Relaxed structures: I-42d MgSiAs2(001) on I4/mmm Ba4As2O(001)

4 cells of MgSiAs2(001) on 5 of Ba4As2O(001), with [100] along [2-10]; the film is strained by −2.7% and −2.7% in the plane and +3.6% along its normal. The learned potential PET-MAD placed the film on the substrate, for up to three pairs of terminations. DFT then relaxed up to 6 Å on each side of the interface, with the rest of the substrate held and the rest of the film rigid, and the same atoms of each slab alone.

The interface (102 As, 60 Ba, 36 Mg, 15 O and 36 Si atoms), relaxed in r2SCAN+rVV10:
249
Lattice="5.1361 10.2722 0 -10.2722 5.1361 0 0 0 64" pbc="T T F"
Ba 0.001 0.014 7.255
Ba -5.135 5.15 7.255
Ba 0.001 5.15 7.255
Ba -5.135 10.286 7.255
Ba 0.001 10.286 7.255
As -2.571 2.566 7.987
As -7.707 7.702 7.987
As -2.571 7.702 7.987
As 2.565 7.702 7.987
As -2.571 12.838 7.987
O 0.003 0.004 9.819
O -5.133 5.14 9.819
O 0.003 5.14 9.819
O -5.133 10.276 9.819
O 0.003 10.276 9.819
Ba -5.139 2.574 10.235
Ba -0.003 2.574 10.235
Ba -7.707 5.139 10.231
Ba -2.571 5.139 10.231
Ba 2.565 5.139 10.231
Ba -5.139 7.71 10.235
Ba -0.003 7.71 10.235
Ba -2.571 10.275 10.231
Ba 2.565 10.275 10.231
Ba -5.139 12.846 10.235
As -2.568 2.568 12.725
As -7.704 7.704 12.725
As -2.568 7.704 12.725
As 2.568 7.704 12.725
As -2.568 12.84 12.725
Ba 0 0 13.403
Ba -5.136 5.136 13.403
Ba 0 5.136 13.403
Ba -5.136 10.272 13.403
Ba 0 10.272 13.403
Ba -2.568 2.568 15.985
Ba -7.704 7.704 15.985
Ba -2.568 7.704 15.985
Ba 2.568 7.704 15.985
Ba -2.568 12.84 15.985
As 0 0 16.663
As -5.136 5.136 16.663
As 0 5.136 16.663
As -5.136 10.272 16.663
As 0 10.272 16.663
Ba -5.136 2.568 19.005
O -2.568 2.568 19.005
Ba 0 2.568 19.005
Ba -7.704 5.136 19.005
Ba -2.568 5.136 19.005
Ba 2.568 5.136 19.005
O -7.704 7.704 19.005
Ba -5.136 7.704 19.005
O -2.568 7.704 19.005
Ba 0 7.704 19.005
O 2.568 7.704 19.005
Ba -2.568 10.272 19.005
Ba 2.568 10.272 19.005
Ba -5.136 12.84 19.005
O -2.568 12.84 19.005
As 0 0 21.346
As -5.136 5.136 21.346
As 0 5.136 21.346
As -5.136 10.272 21.346
As 0 10.272 21.346
Ba -2.568 2.568 22.024
Ba -7.704 7.704 22.024
Ba -2.568 7.704 22.024
Ba 2.568 7.704 22.024
Ba -2.568 12.84 22.024
Ba 0 0 24.606
Ba -5.136 5.136 24.606
Ba 0 5.136 24.606
Ba -5.136 10.272 24.606
Ba 0 10.272 24.606
As -2.568 2.568 25.284
As -7.704 7.704 25.284
As -2.568 7.704 25.284
As 2.568 7.704 25.284
As -2.568 12.84 25.284
O -5.146 5.132 27.243
O 0.002 10.275 27.187
O -5.061 10.362 27.229
O -5.165 15.322 27.204
Ba 0.008 2.475 27.378
Ba -5.179 7.725 27.441
Ba -7.592 10.355 27.471
Ba 0.002 12.803 27.545
Ba -7.705 5.016 27.559
Ba -0.162 7.772 27.638
Ba 2.561 10.182 27.639
Ba -2.622 5.024 27.668
O 0.057 5.141 27.746
Ba -2.544 10.307 27.853
Ba -5.042 12.845 27.925
As -7.956 7.448 29.686
As -3.088 7.512 29.721
As -2.261 2.382 29.842
As 2.365 7.726 30.025
As -2.097 13.007 30.201
Ba 0.435 4.963 30.277
As -1.155 8.416 30.904
Ba -5.534 5.504 31.05
As -5.704 12.588 31.163
As -2.463 4.212 31.504
Ba 0.427 11.591 31.64
Ba -0.046 0.786 31.724
Ba -4.178 9.643 31.74
As -7.282 8.195 31.89
Mg 1.405 8.052 32.369
Mg -3.065 12.884 32.639
Si -0.93 9.008 33.152
Mg -0.669 4.851 33.521
Si -5.642 12.168 33.456
Si -2.956 3.795 33.813
Si -7.73 6.945 33.842
As -8.234 4.643 34.323
As -4.757 5.261 34.297
As -2.097 10.781 34.253
As 0.417 2.786 34.418
As 2.958 8.423 34.429
As -2.975 1.564 34.451
As -0.562 7.159 34.572
As -5.809 10.02 34.575
Mg -5.364 7.578 35.107
Mg -2.624 6.028 35.731
Mg -5.11 14.019 35.723
Mg -7.906 8.91 35.805
Si -3.855 10.248 35.843
Mg -0.027 11.352 35.759
Si -6.469 4.822 35.871
Si 1.326 7.587 35.939
Si -1.289 2.244 35.955
As -3.396 8.242 37.123
As -6.888 6.8 37.238
As -0.757 0.465 37.345
As -5.921 3.053 37.276
As -1.754 4.162 37.289
As 1.761 5.728 37.305
As 0.78 9.414 37.293
As -4.324 12.036 37.262
Mg -3.854 3.691 38.656
Si -0.002 4.974 38.659
Mg -8.99 6.259 38.656
Si -5.138 7.542 38.659
Mg -1.286 8.827 38.656
Si 2.566 10.11 38.659
Mg -6.422 11.395 38.656
Si -2.57 12.678 38.659
As 0.73 3.222 40.039
As -4.407 5.79 40.039
As -0.73 6.727 40.038
As 3.298 8.358 40.039
As -5.866 9.295 40.038
As -1.839 10.926 40.039
As 1.838 11.863 40.038
As -3.298 14.431 40.038
Mg -1.285 2.407 41.419
Mg -6.422 4.975 41.419
Si -2.569 6.259 41.422
Mg 1.283 7.543 41.419
Si -7.705 8.827 41.422
Mg -3.853 10.111 41.419
Si -0.001 11.395 41.422
Si -5.137 13.963 41.422
As -0.47 0.393 42.803
As -5.606 2.961 42.803
As -2.103 4.42 42.803
As 2.098 5.529 42.803
As -7.239 6.988 42.803
As -3.038 8.097 42.803
As 0.465 9.556 42.803
As -4.671 12.124 42.803
Si -3.854 3.69 44.187
Mg -0.002 4.975 44.184
Si -8.99 6.258 44.187
Mg -5.138 7.543 44.184
Si -1.286 8.826 44.187
Mg 2.566 10.111 44.184
Si -6.422 11.394 44.187
Mg -2.57 12.679 44.184
As -3.123 1.938 45.567
As 0.554 2.875 45.566
As -8.259 4.506 45.567
As -4.582 5.443 45.566
As -0.555 7.074 45.567
As 3.122 8.011 45.566
As -5.691 9.643 45.567
As -2.014 10.579 45.566
Mg -2.569 6.259 46.947
Mg -7.706 8.827 46.947
Mg -0.001 11.395 46.947
Mg -5.138 13.963 46.947
Si -1.285 2.407 46.95
Si -6.421 4.975 46.95
Si 1.283 7.543 46.95
Si -3.853 10.111 46.95
As -0.819 0.568 48.331
As -5.955 3.136 48.331
As -1.754 4.245 48.331
As 1.75 5.704 48.331
As -6.89 6.813 48.331
As -3.387 8.272 48.331
As 0.814 9.381 48.331
As -4.322 11.95 48.331
Mg -3.854 3.691 49.712
Si -0.002 4.974 49.715
Mg -8.99 6.259 49.712
Si -5.138 7.542 49.715
Mg -1.286 8.827 49.712
Si 2.566 10.11 49.715
Mg -6.422 11.395 49.712
Si -2.57 12.678 49.715
As 0.685 3.201 51.121
As -4.451 5.769 51.121
As -0.729 6.741 51.065
As 3.253 8.337 51.121
As -5.865 9.309 51.065
As -1.883 10.905 51.121
As 1.84 11.877 51.065
As -3.297 14.445 51.065
Si -2.556 6.255 52.424
Si -7.692 8.823 52.424
Si 0.012 11.391 52.424
Si -5.124 13.959 52.424
Mg -1.368 2.45 52.551
Mg -6.504 5.018 52.551
Mg 1.2 7.586 52.551
Mg -3.936 10.154 52.551
As -0.505 0.36 53.829
As -5.642 2.928 53.829
As 2.062 5.496 53.829
As -3.074 8.065 53.829
As -2.055 4.525 53.971
As -7.191 7.093 53.971
As 0.513 9.661 53.971
As -4.623 12.229 53.971
Si -4.13 4.2 55.028
Si -9.267 6.768 55.028
Si -1.562 9.336 55.028
Si -6.698 11.904 55.028
Mg 0.203 4.666 55.429
Mg -4.933 7.234 55.429
Mg 2.771 9.802 55.429
Mg -2.365 12.37 55.429
As -0.009 2.483 56.77
As -5.145 5.051 56.77
As 2.559 7.619 56.77
As -2.577 10.187 56.77

The strained slab of I-42d MgSiAs2(001) alone (72 As, 36 Mg and 36 Si atoms), relaxed in r2SCAN+rVV10:
144
Lattice="5.1361 10.2722 0 -10.2722 5.1361 0 0 0 38.4" pbc="T T F"
As -2.128 4.881 6.718
As -7.937 7.46 6.669
As -0.239 10.115 6.703
As -4.714 12.623 6.73
Mg 0.158 3.835 7.362
Mg -2.402 11.669 7.434
Mg -5.71 7.422 8.042
Mg 1.999 9.991 8.04
Si -3.258 3.975 8.345
Si -5.835 11.692 8.348
Si -8.592 6.375 8.515
Si -0.898 8.988 8.523
As -0.325 6.858 9.244
As -8.019 4.254 9.259
As -3.038 1.928 9.471
As -4.585 5.524 9.476
As 3.109 8.096 9.483
As -5.61 9.637 9.463
As 0.527 2.822 9.715
As -2.054 10.551 9.739
Mg -2.413 6.277 10.718
Mg -4.988 13.974 10.723
Si -6.414 4.925 10.884
Si 1.276 7.497 10.883
Mg -7.641 8.88 10.902
Mg 0.067 11.446 10.91
Si -1.308 2.307 11.04
Si -3.888 10.011 11.045
As -0.782 0.443 12.312
As -5.938 3.124 12.316
As -1.779 4.244 12.275
As 1.761 5.693 12.311
As -6.891 6.792 12.254
As -3.353 8.147 12.312
As 0.813 9.359 12.26
As -4.352 11.948 12.281
Mg -3.842 3.624 13.672
Si 0.01 4.907 13.675
Mg -8.978 6.192 13.672
Si -5.126 7.475 13.675
Mg -1.274 8.76 13.672
Si 2.578 10.043 13.675
Mg -6.41 11.328 13.672
Si -2.558 12.611 13.675
As 0.742 3.155 15.055
As -4.395 5.723 15.055
As -0.718 6.66 15.054
As 3.31 8.291 15.055
As -5.854 9.228 15.054
As -1.827 10.859 15.055
As 1.85 11.796 15.054
As -3.286 14.364 15.054
Mg -1.273 2.34 16.435
Mg -6.41 4.908 16.435
Si -2.557 6.192 16.438
Mg 1.295 7.476 16.435
Si -7.693 8.76 16.438
Mg -3.841 10.044 16.435
Si 0.011 11.328 16.438
Si -5.125 13.896 16.438
As -0.458 0.326 17.819
As -5.594 2.894 17.819
As -2.091 4.353 17.819
As 2.11 5.462 17.819
As -7.227 6.921 17.819
As -3.026 8.03 17.819
As 0.478 9.489 17.819
As -4.659 12.057 17.819
Si -3.842 3.623 19.203
Mg 0.01 4.908 19.2
Si -8.978 6.191 19.203
Mg -5.126 7.476 19.2
Si -1.274 8.759 19.203
Mg 2.578 10.044 19.2
Si -6.41 11.327 19.203
Mg -2.558 12.612 19.2
As -3.111 1.871 20.583
As 0.566 2.808 20.582
As -8.247 4.439 20.583
As -4.57 5.376 20.582
As -0.543 7.007 20.583
As 3.134 7.944 20.582
As -5.679 9.575 20.583
As -2.002 10.512 20.582
Si -1.273 2.34 21.966
Si -6.409 4.908 21.966
Mg -2.557 6.192 21.963
Si 1.295 7.476 21.966
Mg -7.694 8.76 21.963
Si -3.841 10.044 21.966
Mg 0.011 11.328 21.963
Mg -5.126 13.896 21.963
As -0.807 0.501 23.347
As -5.943 3.069 23.347
As -1.742 4.178 23.347
As 1.762 5.637 23.347
As -6.878 6.746 23.347
As -3.375 8.205 23.347
As 0.826 9.314 23.347
As -4.31 11.882 23.347
Mg -3.842 3.624 24.727
Si 0.01 4.907 24.731
Mg -8.978 6.192 24.727
Si -5.126 7.475 24.731
Mg -1.274 8.76 24.727
Si 2.578 10.043 24.731
Mg -6.41 11.328 24.727
Si -2.558 12.611 24.731
As 0.697 3.134 26.137
As -4.439 5.702 26.137
As -0.717 6.674 26.081
As 3.265 8.27 26.137
As -5.853 9.242 26.081
As -1.871 10.838 26.137
As 1.852 11.81 26.081
As -3.285 14.378 26.081
Si -2.544 6.188 27.44
Si -7.68 8.756 27.44
Si 0.024 11.324 27.44
Si -5.112 13.892 27.44
Mg -1.356 2.383 27.567
Mg -6.492 4.951 27.567
Mg 1.212 7.519 27.567
Mg -3.924 10.087 27.567
As -0.494 0.293 28.845
As -5.63 2.861 28.845
As 2.075 5.429 28.845
As -3.062 7.997 28.845
As -2.043 4.458 28.986
As -7.179 7.026 28.986
As 0.525 9.594 28.986
As -4.611 12.162 28.986
Si -4.118 4.133 30.043
Si -9.255 6.701 30.043
Si -1.55 9.269 30.043
Si -6.686 11.837 30.043
Mg 0.215 4.599 30.445
Mg -4.921 7.167 30.445
Mg 2.783 9.735 30.445
Mg -2.353 12.303 30.445
As 0.003 2.416 31.785
As -5.133 4.984 31.785
As 2.571 7.552 31.785
As -2.565 10.12 31.785
